Relaxed point defects in WHfLi2O6 (R3)

Each is one defect in a periodic cell, named by the atoms that it adds and removes. Nearby atoms may have rearranged, and its site needn't be the most stable one. Unless it was free, the lattice is the bulk crystal's, which may come from another functional.

One O vacancy (Hf8Li16O47W8, net moment 2 μB), relaxed in r2SCAN+U:
79
Lattice="5.1544 8.9276 0 5.1544 -8.9276 0 0 5.9517 -9.2294" pbc="T T T"
O 6.766 0.194 -8.336
O 4.179 1.18 -8.334
O 1.966 2.888 -8.284
O 7.084 2.951 -8.312
O 4.252 4.633 -8.317
O 1.708 5.703 -8.303
O 6.743 5.791 -8.304
O 4.495 7.406 -8.309
O 6.758 9.095 -8.329
O 4.161 10.255 -8.308
O 9.363 4.719 -8.215
Li 5.146 3.011 -7.567
Li 2.516 7.378 -7.646
Li 7.528 7.442 -7.46
Li 5.157 11.912 -7.514
Hf 2.584 4.477 -6.936
Hf 7.714 4.459 -6.9
Hf 5.117 8.944 -6.915
Hf 5.243 0.112 -6.848
O 6.202 -1.417 -5.982
O 3.46 -0.264 -6.003
O 5.904 1.63 -5.903
O 3.68 3.038 -5.945
O 8.792 3.086 -5.919
O 0.866 4.224 -5.915
O 5.986 4.26 -5.904
O 3.271 6.066 -5.912
O 8.401 6.084 -5.937
O 6.21 7.562 -5.943
O 3.398 8.72 -5.928
O 5.822 10.534 -5.925
Li 5.16 -2.988 -5.402
Li 2.586 1.464 -5.382
Li 5.162 5.983 -5.377
Li 7.772 1.514 -5.29
W 2.574 7.428 -4.674
W 7.745 7.442 -4.662
W 5.127 3.018 -4.614
W 5.162 11.908 -4.646
O 1.966 0.008 -3.757
O 4.505 -4.488 -3.694
O 6.771 -2.777 -3.718
O 4.168 -1.643 -3.7
O 7.068 -0.036 -3.722
O 4.214 1.692 -3.699
O 9.357 1.681 -3.714
O 1.587 2.81 -3.684
O 6.728 2.813 -3.694
O 4.477 4.458 -3.675
O 6.795 6.149 -3.733
O 4.157 7.26 -3.717
Li 7.739 4.428 -2.965
Li 2.548 4.472 -2.959
Li 5.154 8.925 -2.975
Li 5.149 0.023 -2.937
Hf 5.15 -2.956 -2.307
Hf 7.741 1.438 -2.295
Hf 2.547 1.479 -2.278
Hf 5.172 5.974 -2.31
O 5.971 7.6 -1.493
O 6.24 -4.336 -1.338
O 3.448 -3.223 -1.286
O 5.832 -1.362 -1.318
O 8.759 0.048 -1.35
O 3.645 0.1 -1.315
O 0.837 1.301 -1.309
O 5.998 1.263 -1.312
O 3.255 3.105 -1.309
O 8.407 3.065 -1.321
O 6.223 4.566 -1.321
O 3.46 5.755 -1.281
Li 5.183 -5.916 -0.852
Li 7.709 -1.48 -0.757
Li 5.164 2.968 -0.764
Li 2.622 -1.479 -0.711
W 2.584 4.47 -0.051
W 5.202 8.781 -0.098
W 5.152 0.005 -0.036
W 7.727 4.424 -0.047
